Relaxed structures: amorphous SiO2/HfO2 with an oxide layer of 75% Nd and 25% W

Each slab has the added oxide between SiO2 below and HfO2 above. Learned potentials melted, quenched and relaxed it. DFT then relaxed only its middle, for up to 12 steps.

A slab (Hf24Nd6O111Si24W2), relaxed in r2SCAN:
167
Lattice="10.5 0 0 0 10.5 0 0 0 30" pbc="T T F"
O 3.533 9.895 5.414
O 1.272 0.677 5.503
O 3.287 2.171 5.47
O 3.229 7.18 5.763
O 9.991 2.781 5.857
Si 2.821 0.724 6.017
O 2.45 4.68 5.981
O 9.232 0.253 6.206
O 5.011 3.895 6.158
Si 0.002 1.269 6.264
O 7.404 2.807 6.313
Si 3.462 3.5 6.377
Si 3.416 8.642 6.445
Si 2.376 6.126 6.675
Si 8.826 3.444 6.785
O 0.836 6.633 6.837
O 8.62 5.064 6.884
Si 6.089 3.212 7.161
O 1.993 8.897 7.24
O 7.237 9.408 7.332
O 4.726 8.61 7.378
Si 8.752 9.887 7.506
O 3.221 0.674 7.623
O 6.768 6.92 7.577
O 9.786 8.64 7.678
O 0.48 1.343 7.824
Si 0.744 7.982 7.767
O 5.498 1.942 7.983
O 3.233 3.182 7.976
Si 7.53 5.58 8
Si 6.188 8.374 7.996
O 6.457 4.384 8.212
O 3.021 6.167 8.19
O 9.069 2.975 8.327
Si 3.953 1.817 8.525
O 8.807 0.345 8.825
Si 9.789 1.639 8.884
O 1.143 7.575 9.311
O 8.176 5.774 9.499
Si 2.442 6.639 9.612
O 6.214 8.745 9.581
O 3.871 1.466 10.067
O 10.345 1.863 10.338
O 3.735 7.356 10.268
O 2.02 5.433 10.605
Si 7.613 5.501 10.994
O 6.06 6.007 11.078
O 7.735 3.942 11.427
Si 4.784 6.93 11.43
Si 3.449 2.011 11.546
Nd 6.365 10.039 11.487
O 3.689 3.612 11.564
Si 0.282 1.6 11.868
O 1.895 1.813 11.861
Si 2.755 4.885 11.944
O 8.515 6.342 12.088
O 5.113 8.27 12.236
O 4.476 1.085 12.427
O 10.46 0.171 12.473
O 7.551 1.445 12.497
O 3.789 6.063 12.473
O 9.815 2.671 12.706
Si 8.161 2.954 12.661
O 8.083 8.928 12.74
O 1.643 4.598 13.047
W 8.805 7.451 13.578
O 0.024 7.524 13.87
O 4.66 2.972 14.041
Nd 9.035 0.354 14.139
O 7.784 3.585 14.099
Nd 3.642 8.461 14.083
O 5.626 10.096 14.121
O 2.985 0.274 14.371
W 4.72 1.24 14.479
O 1.506 2.491 14.576
Si 1.479 4.131 14.609
O 7.886 6.439 14.814
O 5.191 6.955 14.885
O 8.617 8.743 15.169
O 0.118 4.665 15.257
O 0.677 0.07 15.424
Si 1.936 1.162 15.432
O 2.706 4.765 15.433
Nd 4.834 4.797 15.541
O 6.146 1.655 15.617
Hf 6.517 8.25 15.738
Nd 8.646 4.319 16.008
O 2.373 7.903 15.971
O 3.551 1.641 16.076
O 9.058 1.828 16.208
O 4.623 9.043 16.346
Nd 0.232 8.53 16.573
O 7.21 9.892 16.894
O 1.434 1.763 17.036
Si 3.372 8.417 17.156
Si 10.295 1.693 17.311
Hf 7.062 1.393 17.358
O 6.641 7.359 17.431
O 4.061 4.186 17.741
O 7.251 3.428 17.913
O 2.542 9.622 17.92
O 10.007 0.226 18.003
Hf 3.402 2.38 18.059
O 5.224 1.279 18.162
O 9.987 3.056 18.167
O 3.814 7.175 18.158
O 9.19 7.665 18.211
O 1.13 6.976 18.274
Hf 7.526 8.773 18.584
Hf 2.425 5.465 18.757
O 2.008 3.479 19.061
O 7.553 0.371 19.161
Hf 10.28 7.163 19.833
O 5.91 8.919 19.777
Hf 2.161 10.224 19.79
Hf 7.165 3.984 19.875
O 6.123 5.645 19.855
Hf 9.546 0.253 20.019
O 3.546 1.323 19.99
Hf 4.882 7.153 19.966
Hf 5.55 0.584 20.091
O 0.832 1.349 20.062
Hf 0.176 3.405 20.06
O 0.798 5.367 20.094
O 0.572 9.08 20.052
O 8.782 5.146 20.363
O 3.425 5.763 20.398
O 8.642 8.876 20.441
O 8.916 2.168 20.495
O 6.242 2.304 20.485
O 3.441 8.908 20.507
O 4.77 0.197 22.079
O 10.021 0.188 22.093
O 4.771 3.695 22.079
O 10.023 3.689 22.096
O 4.772 7.196 22.076
O 10.023 7.191 22.096
O 2.243 0.192 22.274
O 7.495 0.201 22.286
O 2.245 3.695 22.277
O 7.497 3.697 22.284
O 2.242 7.194 22.273
O 7.499 7.199 22.285
Hf 3.362 1.944 22.56
Hf 8.613 1.947 22.58
Hf 3.361 5.446 22.56
Hf 8.614 5.447 22.58
Hf 3.361 8.944 22.558
Hf 8.613 8.95 22.578
Hf 0.781 0.19 23.673
Hf 6.022 0.199 23.668
Hf 0.782 3.691 23.675
Hf 6.023 3.698 23.667
Hf 0.781 7.192 23.675
Hf 6.023 7.199 23.664
O 9.991 1.941 24.049
O 4.732 1.951 24.036
O 4.73 5.452 24.034
O 4.731 8.949 24.032
O 1.932 1.941 24.092
O 7.173 1.951 24.102
O 1.929 5.446 24.092
O 7.171 5.449 24.097
O 9.986 5.44 24.053
O 1.93 8.939 24.092
O 9.986 8.948 24.052
O 7.17 8.95 24.098

A slab (Hf24Nd6O111Si24W2), relaxed in r2SCAN:
167
Lattice="10.5 0 0 0 10.5 0 0 0 30" pbc="T T F"
O 6.418 1.572 5.389
O 6.151 4.342 5.415
O 4.098 6.416 5.39
O 1.29 6.825 5.434
O 9.166 7.465 5.535
O 8.534 3.008 5.562
O 7.341 9.453 5.696
O 0.769 2.7 5.961
Si 6.956 3.012 5.958
O 10.021 4.987 6.024
Si 5.498 5.743 6.022
O 6.619 6.899 5.966
O 4.811 10.078 5.954
Si 6.309 0.128 6.148
Si 2.75 7.057 6.129
Si 10.364 6.546 6.165
Si 7.791 7.989 6.249
O 2.642 0.963 6.419
Si 9.867 3.431 6.37
O 2.774 8.665 6.36
Si 3.431 10.082 6.783
Si 2.055 2.389 6.917
O 3.116 3.634 6.938
O 5.06 5.32 7.529
O 2.64 6.227 7.523
O 6.863 2.955 7.592
O 6.517 0.387 7.734
O 10.346 6.828 7.776
O 9.66 3.035 7.944
Si 3.524 4.917 7.882
O 8.091 8.083 7.857
O 3.594 10.123 8.389
O 1.585 2.335 8.476
Si 6.589 1.735 8.619
Si 9.029 7.041 8.696
O 8.13 5.674 8.87
Si 0.171 2.679 9.175
O 5.154 1.859 9.356
O 3.551 4.555 9.448
O 7.714 1.741 9.77
O 10.225 1.321 9.936
Si 3.4 9.494 9.891
O 9.265 7.779 10.088
O 4.602 8.417 10.222
O 2.081 8.57 10.178
O 0.21 3.88 10.275
O 6.194 4.356 10.31
Si 7.379 5.465 10.285
O 6.64 6.871 10.605
Si 8.839 1.158 10.748
Si 4.595 4.385 10.677
O 3.458 0.355 10.804
Si 4.689 1.467 10.879
O 0.689 6.304 11.041
O 8.521 10.11 11.114
Si 5.23 7.313 11.224
O 8.611 5.165 11.288
O 4.226 2.986 11.439
Si 10.241 5.009 11.351
Si 1.364 7.766 11.429
O 4.418 5.842 11.504
Si 9.168 8.628 11.465
O 5.818 0.778 11.745
O 0.207 8.794 11.93
O 8.967 1.95 12.158
O 8.255 8.122 12.645
O 2.329 7.544 12.682
O 5.352 7.926 12.713
O 10.414 4.629 12.918
Nd 6.823 9.805 13.126
Si 9.539 1.646 13.666
O 0.582 1.239 13.751
Nd 3.844 6.65 13.92
O 4.749 4.288 14.07
O 8.595 0.503 14.331
O 5.907 1.464 14.342
Si 9.71 4.557 14.384
O 9.204 3.002 14.59
O 8.603 5.585 14.919
W 4.918 2.794 14.994
Nd 1.986 0.163 15.05
O 3.763 8.835 15.182
O 0.52 4.848 15.326
O 3.335 2.077 15.393
O 6.96 9.144 15.568
O 2.953 5.864 15.971
Nd 7.454 1.034 16.254
O 5.971 3.134 16.418
Nd 8.204 7.122 16.468
Hf 5.18 8.87 16.513
O 0.701 0.046 16.826
W 1.464 5.441 16.805
O 5.916 7.07 16.946
O 5.478 0.23 17.104
O 0.257 6.857 17.066
O 1.423 3.729 17.461
O 7.461 5.7 18.535
O 7.148 1.537 18.644
O 2.111 5.97 18.551
Hf 0.328 0.013 18.72
O 9.667 1.812 18.697
Nd 5.897 3.644 18.718
O 9.617 8.739 18.73
O 4.463 8.758 18.69
O 6.98 8.912 18.772
O 4.481 1.814 18.94
O 4.631 5.508 18.901
O 10.12 5.229 19.114
Hf 5.92 7.069 19.072
Hf 5.702 0.136 19.158
Hf 0.488 3.291 19.225
Hf 0.557 7.212 19.245
O 1.661 9.062 19.253
O 1.599 1.419 19.514
O 2.079 3.771 20.34
Hf 3.25 5.425 20.347
Hf 8.493 5.356 20.335
Hf 8.361 1.765 20.358
Hf 3.268 2.039 20.439
O 7.413 3.618 20.385
Hf 3.258 8.692 20.395
Hf 8.323 8.875 20.383
O 7.271 7.076 20.631
O 7.11 0.096 20.718
O 9.721 0.055 20.74
O 2.018 7.057 20.74
O 4.228 0.044 20.787
O 4.585 7.162 20.824
O 9.776 7.168 20.838
O 9.822 3.409 20.894
O 4.518 3.666 20.871
O 3.352 1.843 22.51
O 8.601 1.843 22.513
O 3.352 5.345 22.51
O 8.601 5.344 22.512
O 3.352 8.843 22.509
O 8.602 8.841 22.512
O 0.629 1.84 22.712
O 5.881 1.842 22.708
O 0.629 5.34 22.71
O 5.881 5.341 22.707
O 0.63 8.841 22.709
O 5.88 8.843 22.706
Hf 4.769 0.093 22.994
Hf 10.019 0.088 22.997
Hf 4.769 3.593 22.993
Hf 10.017 3.59 22.998
Hf 4.768 7.092 22.992
Hf 10.017 7.09 22.997
Hf 2.105 1.84 24.097
Hf 7.354 1.841 24.098
Hf 2.105 5.339 24.097
Hf 7.354 5.341 24.097
Hf 2.106 8.839 24.096
Hf 7.353 8.841 24.096
O 0.96 0.089 24.522
O 3.402 0.092 24.466
O 6.209 0.093 24.519
O 8.651 0.091 24.47
O 0.96 3.59 24.525
O 3.4 3.592 24.465
O 6.209 3.593 24.521
O 8.65 3.593 24.471
O 0.961 7.09 24.522
O 3.401 7.092 24.468
O 6.21 7.093 24.519
O 8.651 7.092 24.472

A slab (Hf24Nd6O111Si24W2), relaxed in r2SCAN:
167
Lattice="10.5 0 0 0 10.5 0 0 0 30" pbc="T T F"
O 5.259 4.156 5.448
O 2.559 4.74 5.378
O 4.433 6.752 5.392
O 10.474 4.151 5.715
Si 4.066 5.213 5.826
O 2.59 8.597 5.825
O 5.955 1.586 5.933
O 5.133 9.379 5.888
O 7.864 3.404 6.126
O 10.284 9.016 6.103
Si 4.122 8.143 6.231
Si 6.244 3.152 6.312
Si 1.242 4.993 6.33
O 0.971 6.608 6.361
O 7.634 10.082 6.389
Si 6.064 0.06 6.546
Si 1.165 8.214 6.533
Si 9.262 3.897 6.79
Si 8.955 9.348 7.029
O 3.843 5.244 7.425
O 9.126 5.378 7.432
O 8.441 7.936 7.603
O 4.256 7.725 7.83
O 5.896 3.523 7.858
O 1.379 4.453 7.882
O 5.434 0.229 8.046
O 9.848 2.943 8.005
O 1.408 8.662 8.066
O 6.817 6.023 8.206
O 9.446 10.3 8.243
Si 8.358 6.497 8.282
Si 3.867 6.323 8.619
Si 6.134 4.733 8.92
Si 0.545 3.571 8.979
O 2.502 6.646 9.409
O 7.443 0.95 9.54
Si 1.855 8.156 9.549
Si 5.834 0.71 9.55
O 4.817 5.447 9.631
Si 8.834 0.171 9.685
O 1.635 2.707 9.704
O 8.78 6.715 9.833
O 4.989 1.986 9.955
O 10.22 4.381 10.126
O 7.001 4.16 10.166
O 9.857 1.155 10.444
O 0.488 8.034 10.441
O 2.808 9.042 10.453
O 8.645 9.286 10.539
O 5.608 10.092 10.746
Si 9.421 7.885 10.752
Nd 3.325 2.696 11.083
O 1.868 0.962 11.538
Si 0.317 1.284 11.721
Si 10.108 4.226 11.706
Si 7.053 4.194 11.788
O 8.604 4.431 12.247
O 0.146 2.807 12.322
O 9.348 7.434 12.318
Si 5.462 10.181 12.345
O 6.653 2.74 12.423
O 0.524 5.347 12.423
O 6.108 5.3 12.422
Nd 2.401 9.506 12.574
O 10.352 0.159 12.817
O 4.287 0.794 12.774
O 4.881 8.789 12.941
O 6.803 0.234 13.09
Si 0.018 6.692 13.199
O 3.588 3.304 13.463
O 1.319 7.628 13.49
Si 6.929 1.762 13.681
Nd 5.72 6.85 13.909
O 2.132 1.122 14.234
O 8.388 1.962 14.344
W 3.776 1.877 14.455
Hf 9.696 0.358 14.676
O 9.965 6.259 14.657
O 5.724 1.95 14.806
O 7.409 7.117 15.281
O 8.339 9.62 15.303
O 0.727 9.655 15.43
O 3.872 0.036 15.546
Nd 10.045 3.971 15.459
O 1.666 5.036 15.584
O 0.098 1.638 15.935
Nd 1.187 7.329 15.882
O 4.661 7.584 15.975
O 4.671 4.906 16.057
O 3.199 2.422 16.186
Si 8.001 8.305 16.158
Hf 1.846 0.461 16.385
Si 4.601 6.245 16.912
O 9.397 7.941 17.013
Hf 4.713 9.464 16.957
O 8.566 3.428 17.145
Hf 2.643 4.198 17.081
O 6.792 8.772 17.221
O 2.621 9.174 17.348
O 3.075 6.337 17.528
O 0.83 3.631 17.598
Nd 6.348 2.636 17.939
O 5.024 0.601 18.168
O 0.809 6.73 18.231
O 1.082 0.945 18.264
Hf 9.878 2.408 18.343
O 5.53 6.205 18.256
O 8.143 1.2 18.429
O 8.229 6.394 18.644
O 3.995 3.932 18.715
O 4.634 8.535 18.811
W 9.811 7.52 18.92
Hf 2.559 7.816 19.074
Hf 6.621 7.84 19.117
O 8.559 8.881 19.357
O 0.621 8.812 19.492
O 9.513 3.649 19.826
O 6.551 4.03 19.754
Hf 4.796 5.156 20.021
Hf 1.362 0.215 20.136
Hf 8.003 0.215 20.147
Hf 4.658 10.464 20.117
Hf 8.231 5.015 20.189
O 2.898 9.351 20.333
O 3.238 6.488 20.402
O 6.395 9.36 20.388
O 9.946 1.018 20.482
O 9.79 6.605 20.531
O 3.019 1.31 20.565
O 6.345 1.341 20.554
O 6.444 6.49 20.628
O 1.204 0.083 22.239
O 4.702 0.083 22.239
O 8.206 0.083 22.24
O 1.202 5.334 22.238
O 4.704 5.334 22.238
O 8.205 5.334 22.236
O 1.204 2.608 22.431
O 4.704 2.609 22.433
O 8.201 2.609 22.431
O 1.203 7.86 22.43
O 4.704 7.86 22.433
O 8.203 7.859 22.431
Hf 2.953 1.494 22.722
Hf 6.452 1.494 22.722
Hf 9.952 1.494 22.721
Hf 2.953 6.745 22.72
Hf 6.453 6.745 22.72
Hf 9.952 6.744 22.72
Hf 1.204 4.08 23.82
Hf 4.704 4.08 23.821
Hf 8.203 4.081 23.821
Hf 1.203 9.33 23.822
Hf 4.704 9.33 23.823
Hf 8.204 9.33 23.823
O 2.953 0.124 24.197
O 6.453 0.123 24.196
O 9.954 0.124 24.196
O 2.953 2.933 24.247
O 6.453 2.932 24.249
O 9.952 2.933 24.244
O 2.952 5.374 24.194
O 6.455 5.374 24.194
O 9.952 5.375 24.194
O 2.952 8.182 24.246
O 6.454 8.182 24.248
O 9.954 8.182 24.245

A slab (Hf24Nd6O111Si24W2), relaxed in r2SCAN:
167
Lattice="10.5 0 0 0 10.5 0 0 0 30" pbc="T T F"
O 8.712 0.802 5.391
O 0.924 1.578 5.505
O 3.072 6.178 5.547
O 3.571 0.845 5.558
O 9.361 3.34 5.633
O 2.744 3.464 5.646
O 8.337 8.736 5.832
O 6.132 10.405 5.789
Si 9.87 1.815 5.97
O 0.664 5.128 5.954
O 8.807 6.131 6.042
O 4.128 8.732 6.016
Si 2.43 1.911 6.075
Si 7.721 10.218 6.134
Si 2.249 4.91 6.195
Si 4.583 10.281 6.316
Si 9.651 4.77 6.376
Si 3.612 7.319 6.603
Si 8.448 7.494 6.873
O 4.711 6.505 7.481
O 9.931 1.533 7.574
O 7.008 7.413 7.566
O 2.352 7.602 7.612
O 2.51 1.845 7.702
O 7.852 10.403 7.747
O 2.392 4.998 7.82
O 4.439 0.126 7.919
O 9.295 4.494 7.949
O 7.606 2.42 8.243
O 9.434 7.773 8.15
O 6.715 4.896 8.331
Si 6.062 6.389 8.341
Si 8.604 1.15 8.428
Si 3.667 1.329 8.72
Si 7.96 3.932 8.701
Si 2.115 6.365 8.651
O 4.771 2.489 9.097
O 0.65 6.31 9.316
Si 9.826 7.235 9.64
O 5.72 6.948 9.845
O 8.896 0.749 9.953
O 3.114 6.363 9.954
O 2.79 1.011 10.088
O 8.561 3.839 10.21
O 8.546 6.634 10.375
O 0.565 2.58 10.629
Si 4.648 3.177 10.561
O 10.477 8.39 10.625
O 5.23 4.67 10.663
Si 4.536 6.156 10.674
O 3.065 3.449 10.834
Si 2.084 2.162 11.043
Si 9.72 3.335 11.221
O 5.42 2.108 11.475
Si 8.725 0.756 11.566
O 7.237 0.262 11.979
O 8.911 2.252 12.11
O 4.518 6.735 12.149
O 10.225 4.505 12.202
Nd 7.178 7.011 12.196
Si 10.2 8.778 12.179
O 9.903 10.396 12.241
Si 5.966 1.085 12.59
O 2.283 1.858 12.63
O 8.923 8.096 12.832
O 4.844 10.485 12.986
O 0.957 8.557 13.182
Nd 2.436 6.794 13.253
O 4.386 3.515 13.52
O 6.815 5.059 13.586
O 1.898 4.219 13.664
Si 2.884 2.876 13.802
Si 0.238 4.373 13.764
O 6.438 1.981 13.871
O 6.369 8.637 14.152
Si 4.938 9.401 14.221
O 3.675 8.411 14.306
O 10.476 5.801 14.407
O 10.094 3.066 14.454
W 6.057 3.752 14.506
O 2.896 2.115 15.186
Nd 0.03 9.563 15.306
O 2.528 6.375 15.479
O 8.636 8.308 15.641
O 5.169 10.299 15.607
O 8.429 0.566 15.681
O 5.065 4.432 15.792
O 7.416 3.454 15.865
Hf 7.2 9.559 15.96
Hf 9.3 2.423 16.131
O 2.338 9.42 16.197
Nd 9.343 6.266 16.389
W 3.02 7.74 16.481
O 4.802 7.625 16.649
O 0.309 1.047 16.682
O 0.484 7.816 16.832
Nd 3.502 0.847 16.879
O 10.252 4.098 16.924
O 7.029 9.259 17.94
Nd 5.855 4.323 17.975
O 7.441 6.224 18.061
O 2.535 7.183 18.162
O 4.254 2.593 18.289
O 9.167 2.357 18.397
O 4.309 9.478 18.467
O 9.578 9.513 18.538
Hf 0.108 0.771 18.673
O 4.773 6.082 18.747
O 10.071 6.083 18.732
Hf 5.64 7.92 18.657
Hf 0.265 4.058 18.835
Hf 0.515 7.984 18.92
O 1.601 9.936 18.93
O 1.386 2.265 19.193
O 2.055 4.656 19.43
O 7.218 4.185 19.842
Hf 8.299 6.078 19.91
O 7.067 0.771 20
Hf 3.24 2.75 19.976
Hf 3.239 6.151 20.045
Hf 8.123 9.551 19.974
Hf 3.172 9.498 20.102
Hf 8.104 2.411 20.173
O 7.071 7.802 20.154
O 1.875 7.761 20.412
O 9.626 0.829 20.53
O 3.868 0.868 20.523
O 9.654 4.216 20.5
O 4.459 7.903 20.516
O 9.576 7.861 20.493
O 4.315 4.336 20.59
O 3.159 2.572 22.181
O 8.413 2.591 22.18
O 3.164 6.062 22.187
O 8.416 6.09 22.179
O 3.158 9.585 22.19
O 8.41 9.579 22.188
O 0.435 2.584 22.382
O 5.687 2.581 22.368
O 0.443 6.084 22.379
O 5.689 6.078 22.37
O 0.436 9.581 22.395
O 5.682 9.582 22.384
Hf 4.566 0.833 22.67
Hf 9.824 0.834 22.673
Hf 4.567 4.328 22.664
Hf 9.823 4.336 22.666
Hf 4.575 7.827 22.668
Hf 9.823 7.831 22.677
Hf 1.907 2.58 23.769
Hf 7.152 2.586 23.761
Hf 1.907 6.075 23.771
Hf 7.157 6.081 23.761
Hf 1.908 9.579 23.778
Hf 7.155 9.583 23.769
O 3.197 0.832 24.147
O 8.443 0.84 24.135
O 3.197 4.319 24.141
O 8.444 4.34 24.131
O 3.199 7.823 24.135
O 8.447 7.832 24.144
O 0.756 0.834 24.203
O 6.005 0.839 24.194
O 0.754 4.334 24.199
O 6.002 4.332 24.19
O 0.758 7.826 24.208
O 6.008 7.829 24.192

A slab (Hf24Nd6O111Si24W2), relaxed in r2SCAN:
167
Lattice="10.5 0 0 0 10.5 0 0 0 30" pbc="T T F"
O 4.519 5.859 5.262
O 6.736 7.377 5.401
O 4.384 8.617 5.364
O 4.951 3.143 5.597
O 8.844 5.83 5.739
O 5.227 0.574 5.799
Si 5.155 7.275 5.785
O 8.979 3.137 5.938
O 2.621 10.382 6.051
O 0.638 4.596 6.196
Si 4.517 4.554 6.253
Si 8.043 7.101 6.336
Si 4.161 9.939 6.27
O 8.569 0.456 6.444
O 9.036 8.365 6.398
O 1.422 2.11 6.506
Si 9.541 4.578 6.455
Si 5.426 1.963 6.614
O 3.075 4.313 6.946
Si 8.461 1.982 6.96
Si 1.598 0.597 7.087
Si 1.624 3.633 7.06
O 6.899 2.22 7.179
Si 9.264 9.726 7.234
O 0.322 10.137 7.279
O 5.689 4.797 7.36
O 5.017 7.252 7.411
O 7.51 6.721 7.833
O 4.37 9.854 7.91
O 4.508 1.939 7.968
O 9.303 4.631 8.088
Si 6.006 6.187 8.132
O 9.339 2.092 8.341
O 2.257 0.732 8.565
O 1.1 3.578 8.613
O 8.564 9.489 8.702
Si 3.866 0.668 8.751
Si 10.008 3.449 8.973
O 5.553 6.198 9.665
Si 8.683 9.043 10.229
O 4.399 0.653 10.271
O 9.187 7.506 10.337
O 9.891 3.29 10.589
O 3.501 7.709 10.737
Si 4.722 6.652 10.941
O 7.201 9.134 10.932
O 9.691 10.068 10.948
O 7.708 5.396 11.256
Si 4.993 1.467 11.559
O 6.525 1.893 11.576
Si 8.837 6.504 11.588
O 0.908 1.349 11.724
O 4.058 2.776 11.732
O 1.736 3.913 11.68
O 4.152 5.33 11.709
Si 0.475 2.894 11.816
O 1.551 9.332 11.817
O 5.696 7.275 12.106
Si 2.606 8.158 12.064
Si 0.306 10.359 12.084
Si 3.265 4.046 12.241
O 10.099 5.796 12.2
Nd 7.925 3.502 12.301
Si 6.895 8.383 12.343
O 8.218 7.542 12.74
O 2.088 6.83 12.767
O 4.618 0.59 12.902
O 10.139 3.204 13.151
O 3.76 8.634 13.155
O 10.126 10.28 13.534
O 6.572 9.358 13.571
O 3.1 4.34 13.816
Nd 0.798 5.356 13.953
Nd 4.174 6.451 14.146
W 4.601 9.938 14.353
O 7.11 3.741 14.578
O 8.988 5.704 14.925
Nd 8.487 10.228 15.066
O 3.039 10.341 15.081
O 5.742 0.438 15.408
O 2.337 6.696 15.41
O 4.952 8.376 15.449
O 6.145 6.038 15.483
W 7.68 4.947 15.771
O 10.17 1.554 16.176
O 7.949 8.238 16.442
O 10.113 9.434 16.672
Nd 1.554 0.268 16.837
O 8.603 3.703 16.834
O 7.674 1.257 16.887
O 3.731 1.586 16.912
O 10.468 6.827 16.978
Hf 6.01 7.551 16.997
Si 9.027 2.151 17.132
Si 9.438 8.058 17.178
O 2.04 4.588 17.278
Hf 1.967 6.622 17.273
Hf 5.645 1.085 17.362
O 7.393 5.905 17.565
O 4.262 6.51 17.666
O 5.409 9.559 17.862
Hf 3.263 3.252 17.958
O 2.012 8.649 18.099
O 5.424 3.023 18.166
O 9.452 2.076 18.686
O 2.007 1.924 18.779
O 9.075 7.952 18.798
O 6.084 7.569 19.159
O 5.833 0.927 19.519
O 2.306 6.439 19.491
Hf 7.814 6.127 19.557
Hf 4.488 6.154 19.612
O 3.738 4.241 19.705
Hf 5.403 9.495 19.841
O 9.421 5.117 19.891
O 6.203 4.993 20.064
Hf 2.144 8.459 20.059
O 3.467 10.097 20.079
Hf 5.594 2.949 20.192
O 8.317 10.403 20.311
O 0.755 10.087 20.384
Hf 9.14 1.667 20.535
Hf 2.199 1.145 20.588
Hf 9.365 8.801 20.583
Nd 0.921 5.074 20.741
O 4.062 7.798 20.84
O 7.478 2.588 21.034
O 3.924 2.18 21.102
O 0.546 2.42 21.099
O 0.517 7.563 21.055
O 7.815 7.623 21.059
O 2.268 0.969 22.727
O 5.76 0.967 22.728
O 9.254 0.967 22.729
O 2.264 6.226 22.702
O 5.757 6.221 22.706
O 9.256 6.222 22.703
O 2.264 3.496 22.912
O 5.76 3.494 22.922
O 9.26 3.493 22.917
O 2.266 8.752 22.9
O 5.769 8.75 22.903
O 9.264 8.751 22.901
Hf 0.512 2.381 23.209
Hf 4.011 2.378 23.214
Hf 7.509 2.38 23.215
Hf 0.515 7.636 23.18
Hf 4.016 7.633 23.182
Hf 7.514 7.632 23.184
Hf 2.263 4.974 24.291
Hf 5.76 4.974 24.298
Hf 9.261 4.974 24.293
Hf 2.267 10.212 24.304
Hf 5.767 10.212 24.307
Hf 9.264 10.211 24.306
O 0.514 1.007 24.679
O 4.013 1.006 24.688
O 7.509 1.008 24.69
O 0.514 3.826 24.727
O 4.008 3.824 24.734
O 7.512 3.826 24.733
O 0.511 6.266 24.652
O 4.009 6.266 24.659
O 7.509 6.266 24.661
O 0.516 9.063 24.718
O 4.017 9.062 24.718
O 7.518 9.063 24.724
